Relaxed structures: I41/amd TiO2(112) on F-43m ZnS(100)

1 cell of TiO2(112) on 2 of ZnS(100), with [11-1] along [001]; the film is strained by +0.3% and −1.6% in the plane and +0.7% along its normal. The learned potential PET-MAD placed the film on the substrate, for up to three pairs of terminations. DFT then relaxed up to 6 Å on each side of the interface, with the rest of the substrate held and the rest of the film rigid, and the same atoms of each slab alone.

The interface (32 O, 14 S, 16 Ti and 14 Zn atoms), relaxed in r2SCAN+rVV10:
76
Lattice="3.7975 3.7975 0 -3.7975 3.7975 0 0 0 51.2" pbc="T T F"
S -0.004 1.899 6.739
Zn -0.004 0.452 8.349
Zn -0.002 3.349 8.347
S -1.901 3.801 9.61
S 1.893 3.801 9.612
Zn -1.876 5.699 10.965
Zn 1.87 5.699 10.966
S -0.003 1.899 12.292
S -0.003 5.697 12.321
Zn 0 0 13.647
Zn 0 3.797 13.647
S -1.899 3.798 14.99
S 1.899 3.797 14.99
Zn -1.899 1.899 16.333
Zn 1.899 1.899 16.333
S 0 1.899 17.675
S 0 5.696 17.675
Zn 0 0 19.018
Zn 0 3.797 19.018
S -1.895 3.801 20.356
S 1.896 3.792 20.358
Zn -1.854 5.696 21.705
Zn 1.865 5.696 21.685
S -0.004 1.871 22.958
S 0.016 5.718 23.116
Zn -0.175 3.727 24.3
Zn -3.707 3.873 24.416
S -1.89 3.955 25.733
O 0.572 2.873 25.963
O 2.778 4.361 26.004
Ti -0.902 2.163 27.063
Ti 1.897 3.163 27.183
O 1.625 4.692 28.131
O 0.58 1.954 28.205
O -0.727 6.018 28.359
O -1.749 3.284 28.503
Ti -2.003 4.937 29.45
Ti 0.881 5.889 29.47
O -3.235 3.723 30.419
O -0.371 4.703 30.453
O 1.089 2.316 30.841
O 2.031 5.168 30.828
Ti -0.113 1.092 31.804
Ti 0.798 3.977 31.802
O -0.373 2.736 32.793
O 2.449 3.703 32.784
O -2.746 4.171 33.164
O 0.076 5.142 33.158
Ti -1.099 3.904 34.153
Ti -0.187 6.789 34.151
O -2.334 2.717 35.133
O -1.359 5.548 35.143
O 0.066 3.185 35.513
O 2.887 4.156 35.507
Ti -1.173 2.005 36.501
Ti 1.713 2.918 36.502
O 0.478 1.731 37.482
O 1.452 4.562 37.492
O -1.896 3.171 37.856
O -0.92 5.996 37.862
Ti -2.159 4.817 38.85
Ti 0.727 5.729 38.852
O -3.345 3.607 39.826
O -0.481 4.538 39.822
O 0.966 2.211 40.195
O 1.92 5.056 40.197
Ti -0.289 1.025 41.18
Ti 0.733 3.8 41.178
O -0.445 2.656 42.229
O 2.363 3.644 42.229
O 0.067 5.063 42.448
O -2.825 4.157 42.451
Ti -1.398 3.902 43.47
Ti -0.187 6.488 43.469
O -2.393 2.77 44.465
O -1.317 5.492 44.467

The strained slab of I41/amd TiO2(112) alone (32 O and 16 Ti atoms), relaxed in r2SCAN+rVV10:
48
Lattice="3.7975 3.7975 0 -3.7975 3.7975 0 0 0 32" pbc="T T F"
O 0.148 3.16 6.86
O 2.858 4.245 6.857
Ti -0.86 2.037 7.845
Ti 1.74 3.233 7.845
O 0.551 1.775 8.883
O 1.485 4.641 8.89
O -1.828 3.271 9.08
O -0.82 6.062 9.08
Ti -1.974 4.914 10.143
Ti 0.821 5.917 10.143
O -3.222 3.711 11.128
O -0.383 4.667 11.127
O 1.087 2.317 11.497
O 2.02 5.184 11.503
Ti -0.104 1.104 12.48
Ti 0.807 3.989 12.478
O -0.364 2.748 13.469
O 2.458 3.715 13.46
O -2.737 4.183 13.84
O 0.084 5.154 13.833
Ti -1.09 3.916 14.829
Ti -0.178 6.801 14.827
O -2.325 2.729 15.809
O -1.35 5.56 15.819
O 0.075 3.197 16.189
O 2.896 4.168 16.183
Ti -1.164 2.017 17.176
Ti 1.722 2.93 17.178
O 0.486 1.743 18.158
O 1.461 4.574 18.168
O -1.888 3.183 18.532
O -0.911 6.008 18.538
Ti -2.15 4.829 19.526
Ti 0.736 5.741 19.527
O -3.336 3.619 20.502
O -0.472 4.55 20.498
O 0.975 2.223 20.871
O 1.929 5.068 20.873
Ti -0.28 1.037 21.856
Ti 0.742 3.812 21.854
O -0.436 2.668 22.905
O 2.372 3.656 22.905
O -2.816 4.169 23.127
O 0.076 5.075 23.124
Ti -1.389 3.914 24.146
Ti -0.178 6.5 24.144
O -2.384 2.782 25.141
O -1.308 5.504 25.142

The interface (32 O, 14 S, 16 Ti and 14 Zn atoms), relaxed in r2SCAN+rVV10:
76
Lattice="3.7975 3.7975 0 -3.7975 3.7975 0 0 0 50.4" pbc="T T F"
Zn 1.893 1.901 6.752
S 0.205 5.699 6.948
S -0.215 1.901 6.952
Zn -0.002 0.001 8.339
Zn -0.002 3.801 8.338
S -1.901 3.815 9.691
S 1.896 3.783 9.689
Zn -1.898 1.899 11.029
Zn 1.899 1.901 11.05
S 0 1.899 12.372
S 0 5.696 12.372
Zn 0 0 13.715
Zn 0 3.797 13.715
S -1.899 3.798 15.058
S 1.899 3.797 15.058
Zn -1.899 1.899 16.4
Zn 1.899 1.899 16.4
S 0 1.899 17.743
S 0 5.696 17.743
Zn 0.007 3.797 19.078
Zn 3.794 3.799 19.103
S -1.878 3.79 20.423
S 1.881 3.816 20.438
Zn -1.895 1.921 21.829
Zn -1.899 5.689 21.767
S 0.029 1.673 23.15
S -0.036 5.94 23.17
Zn 0.11 3.808 23.492
O 1.116 3.94 25.346
O -1.618 3.013 25.436
Ti 1.144 5.608 26.279
Ti 0.008 2.886 26.376
O -1.234 1.484 27.333
O -0.181 4.285 27.439
O 1.217 1.861 27.545
O 0.138 6.734 27.535
Ti 0.005 0.763 28.612
Ti -0.969 5.537 28.63
O 2.569 3.353 29.595
O -2.188 4.3 29.6
O -0.721 1.954 29.973
O 0.21 4.834 30.015
Ti -0.998 3.619 30.962
Ti 1.888 4.532 30.964
O 0.653 3.344 31.944
O -2.17 2.378 31.953
O 3.053 3.813 32.324
O -1.721 4.784 32.317
Ti 1.813 2.633 33.311
Ti -2.895 3.546 33.313
O 0.641 1.392 34.302
O -0.333 6.156 34.293
O -1.731 2.827 34.673
O 1.09 3.798 34.667
Ti -0.084 2.56 35.662
Ti 0.827 5.445 35.66
O -1.319 1.373 36.642
O -0.345 4.204 36.652
O 1.081 1.841 37.022
O 0.104 6.61 37.016
Ti -0.159 0.661 38.01
Ti -1.07 5.371 38.011
O 2.453 3.249 38.986
O -2.278 4.18 38.982
O -0.831 1.853 39.355
O 0.124 4.698 39.357
Ti -1.064 3.442 40.338
Ti 1.711 4.464 40.34
O -2.242 2.298 41.389
O 0.566 3.286 41.389
O 2.973 3.799 41.611
O -1.73 4.705 41.608
Ti 1.814 2.332 42.629
Ti -3.195 3.544 42.63
O 0.683 1.337 43.626
O -0.392 6.209 43.625
